Relaxed point defects in AgGa2AsSe2 (I-4m2)

Each is one defect in a periodic cell, named by the atoms that it adds and removes. Nearby atoms may have rearranged, and its site needn't be the most stable one. Unless it was free, the lattice is the bulk crystal's, which may come from another functional.

One Ag vacancy (Ag9As10Ga20Se20), relaxed in r2SCAN+rVV10:
59
Lattice="5.9451 -1.9817 -9.1178 1.9817 -9.9085 9.1178 -3.9634 -27.7437 18.2355" pbc="T T T"
Se 3.985 -9.941 -1.716
Se 3.96 -5.956 -1.718
Ag 3.999 -7.959 0.01
Ag 4.106 -11.908 0.083
Se 5.958 -15.838 1.732
Se 2.02 -11.896 1.701
Se 6.162 -11.892 1.664
Se 1.979 -7.918 1.706
Ga 1.986 -13.882 3.14
Ga 5.949 -13.812 3.132
Ga 1.988 -9.91 3.139
Ga 1.98 -5.929 3.137
Ga 5.946 -17.83 3.153
As 3.951 -21.789 4.548
As 0 -9.907 4.547
As 3.975 -9.915 4.544
As 3.953 -17.842 4.556
As 3.965 -13.853 4.559
As 0.007 -5.956 4.567
Ga 3.977 -19.819 5.985
Ga 3.96 -15.847 5.961
Ga 0.051 -11.88 5.998
Ga 3.905 -11.881 6.002
Ga 0.059 -7.937 5.998
Se 1.987 -23.826 7.406
Se 1.986 -19.818 7.413
Se 1.982 -15.806 7.404
Se 1.976 -11.679 7.457
Ag 1.998 -25.913 9.045
Ag 1.956 -13.731 9.05
Ag 1.998 -21.834 9.121
Ag 1.953 -17.803 9.116
Ag -1.971 -13.866 9.117
Se 3.75 -29.722 10.777
Se 0.041 -25.772 10.839
Se 3.955 -25.777 10.833
Se -0.005 -21.803 10.831
Se -0.045 -17.826 10.822
Ga 3.951 -31.648 12.236
Ga 0.008 -27.798 12.239
Ga 3.957 -27.797 12.238
Ga 0.006 -23.789 12.269
Ga -0.003 -19.812 12.26
As 1.982 -31.704 13.688
As 1.985 -27.741 13.681
As -1.986 -23.788 13.677
As 1.991 -23.768 13.684
Ga 1.984 -33.69 15.09
Ga 1.972 -29.72 15.102
Ga -2.026 -25.773 15.105
Ga 1.976 -25.76 15.091
Ga -1.977 -21.796 15.083
Se -0.019 -29.696 16.522
Se -0.011 -25.77 16.513
Se 0.009 -21.777 16.51
Ag -0.03 -31.695 18.232
Ag -0.144 -27.728 18.305
Se -2.015 -31.686 19.95
Se -1.972 -35.885 25.682
